Relaxed surfaces of PdSbS (Pca21)

Miller indices refer to the conventional cell with roughly a = 6.2 Å, b = 6.2 Å, c = 6.2 Å. A slab's termination, or an adsorbate's site, needn't be the most stable one. Unless it was free, the lattice is the bulk crystal's, which may come from another functional.

A (010) slab (8 Pd, 8 S and 8 Sb atoms), relaxed in r2SCAN+rVV10:
24
Lattice="6.2093 0 0 0 6.2682 0 0 0 24.9937" pbc="T T F"
S 0.802 0.91 7.163
S 2.303 4.045 7.163
Pd 2.982 0.071 7.87
Pd 0.123 3.205 7.87
Sb 3.795 2.508 8.41
Sb 5.519 5.642 8.41
Sb 0.703 2.317 10.288
Sb 2.401 5.451 10.288
Pd 3.148 3.014 11.025
Pd 6.166 6.148 11.025
S 3.817 0.619 11.721
S 5.497 3.753 11.721
S 0.712 0.619 13.272
S 2.393 3.753 13.272
Pd 0.043 3.014 13.969
Pd 3.061 6.148 13.969
Sb 3.808 2.317 14.705
Sb 5.506 5.451 14.705
Sb 0.69 2.508 16.584
Sb 2.414 5.642 16.584
Pd 6.087 0.071 17.124
Pd 3.227 3.205 17.124
S 3.906 0.91 17.83
S 5.408 4.045 17.83

A (100) slab (8 Pd, 8 S and 8 Sb atoms), relaxed in r2SCAN+rVV10:
24
Lattice="6.1734 0 0 0 6.2682 0 0 0 25.0408" pbc="T T F"
Sb 5.531 0.751 7.083
S 2.444 2.288 7.209
Pd 1.748 0.039 7.963
Pd 4.666 3.031 8.019
Sb 0.923 3.799 8.403
S 4.038 5.521 8.452
Sb 0.688 0.776 10.254
S 3.762 2.391 10.328
Pd 4.415 0.04 10.966
Pd 1.501 3.171 11.015
Sb 5.204 3.884 11.645
S 2.12 5.577 11.673
Sb 5.204 0.75 13.396
S 2.12 2.443 13.368
Pd 1.501 0.036 14.026
Pd 4.415 3.174 14.075
S 3.762 5.525 14.713
Sb 0.688 3.91 14.787
Sb 0.923 0.665 16.638
S 4.038 2.387 16.589
Pd 4.666 6.165 17.022
Pd 1.748 3.173 17.078
S 2.444 5.422 17.832
Sb 5.531 3.885 17.958
